Relaxed crystal structures

Ta4GaAlC2 (P-6m2), relaxed in r2SCAN:
{"group": "P-6m2", "cell": {"a": 3.087, "c": 13.768}, "sites": [["Ta", "2g", 0, 0, 0.3385], ["Ta", "2h", "1/3", "2/3", 0.157], ["Ga", "1a", 0, 0, 0], ["Al", "1d", "1/3", "2/3", 0.5], ["C", "2i", "2/3", "1/3", 0.2477]]}

Ta2Ga (I4/mcm), relaxed in r2SCAN:
{"group": "I4/mcm", "cell": {"a": 6.277, "c": 5.102}, "sites": [["Ta", "8h", 0.1567, 0.6567, 0], ["Ga", "4a", 0, 0, 0.25]]}

Ta2Ga (P42/mnm), relaxed in r2SCAN:
{"group": "P4_2/mnm", "cell": {"a": 9.852, "c": 5.167}, "sites": [["Ga", "2a", 0, 0, 0], ["Ta", "4f", 0.3981, 0.3981, 0], ["Ta", "8i", 0.4642, 0.1295, 0], ["Ga", "8i", 0.7361, 0.0668, 0], ["Ta", "8j", 0.1815, 0.1815, 0.2515]]}

TaGa (Cmcm), relaxed in r2SCAN:
{"group": "Cmcm", "cell": {"a": 3.502, "b": 9.892, "c": 3.735}, "sites": [["Ta", "4c", 0, 0.1579, 0.25], ["Ga", "4c", 0, 0.4223, 0.25]]}

TaGa (P4/mmm), relaxed in r2SCAN:
{"group": "P4/mmm", "cell": {"a": 2.823, "c": 4.087}, "sites": [["Ta", "1a", 0, 0, 0], ["Ga", "1d", 0.5, 0.5, 0.5]]}

TaGa (Cmmm), relaxed in r2SCAN:
{"group": "Cmmm", "cell": {"a": 3.617, "b": 4.347, "c": 4.159}, "sites": [["Ta", "2a", 0, 0, 0], ["Ga", "2c", 0.5, 0, 0.5]]}

TiAl2 (Pnma), relaxed in r2SCAN:
{"group": "Pnma", "cell": {"a": 5.613, "b": 3.85, "c": 8.802}, "sites": [["Ti", "4c", 0.1149, 0.25, 0.1013], ["Al", "4c", 0.1227, 0.25, 0.4263], ["Al", "4c", 0.143, 0.25, 0.7607]]}

TiAl2 (I41/amd), relaxed in r2SCAN:
{"group": "I4_1/amd", "origin": 1, "cell": {"a": 3.95, "c": 24.166}, "sites": [["Ti", "8e", 0, 0, 0.078], ["Al", "8e", 0, 0, 0.25], ["Al", "8e", 0, 0, 0.4137]]}
